Computed properties of BaZnH2O2At2 (Cm)

BaZnH2O2At2 was modelled from CaHOAt (C2/m; itself a constructed crystal) by replacing 50% of the Ca by Ba in an ordered pattern, then replacing Ca by Zn.

How was it computed?
We optimised the atoms and lattice with plane-wave HSE06 in our DFT code, keeping the symmetry. For comparison we relaxed it with r2SCAN (our DFT code) and the machine-learned potential PET-MAD-S 1.6+D3(BJ).

Computing times, on virtual CPUs of a shared AMD EPYC server
Method | k-points | One run
HSE06 (our DFT code) | 4×4×3 | 2.2 min on 2 CPUs
r2SCAN (our DFT code) | 6×6×4 | 2.7 min on 1 CPU
r2SCAN+rVV10 (VASP) | 6×6×4 | not given
rMGGAC (VASP) | 6×6×4 | not given
DSH (VASP) | 3×3×2 | not given
PET-MAD-S 1.6+D3(BJ) | n/a | under 1 s on 1 CPU
One run is the wall time to compute the 8-atom cell from scratch, at fixed geometry with those k-points, plus any analysis of its bands, orbitals and charges, which differs between methods. One run of DSH (VASP) leaves out the run for its permittivity. Semilocal runs correct the energies, forces and stresses of HSE06 (our DFT code) for a coarse k-mesh, and a single run's time leaves them out.

An atom moved by 0.9 Å as the cell relaxed, so its bonds may not be those that it was built with. Spin-orbit coupling splits the 6p bands of At by 2 eV or more, so the gaps, masses and densities of states of a method without it are rough. The HSE06 k-mesh is coarse, which can put its gap about 0.05 eV off.

Where are the atoms?
The crystal is monoclinic, Cm (No. 8), with a = 13.336 Å, b = 4.482 Å, c = 6.955 Å, β = 110.1°. Its sites are H 2a (0.5883, 0, 0.374), 2a (0.3602, 0, 0.461); O 2a (0.6624, 0, 0.386), 2a (0.3106, 0, 0.535); Ba 2a (0.8220, 0, 0.728); Zn 2a (0.1663, 0, 0.321); At 2a (0.9471, 0, 0.284), 2a (0.1430, 0, 0.910).

What does the calculation predict?
Band gap (eV): HSE06 gives 3.07, r2SCAN gives 2.68
Formation energy (eV/atom): HSE06 gives −1.518, r2SCAN gives −1.518
Volume per atom (Å³): HSE06 gives 24.40, r2SCAN gives 24.10, PET-MAD-S 1.6+D3(BJ) gives 23.40
Harmonic-mean electron mass (m_e): r2SCAN gives 0.304
Harmonic-mean hole mass (m_e): r2SCAN gives 1.10

In HSE06 the gap is indirect. The hybrid DSH in the program VASP disagrees on the band gap, giving 4.19 eV.

What is known of its stability?
At 0 K, HSE06 finds it unstable, with imaginary vibration at the zone centre (down to 145i cm⁻¹).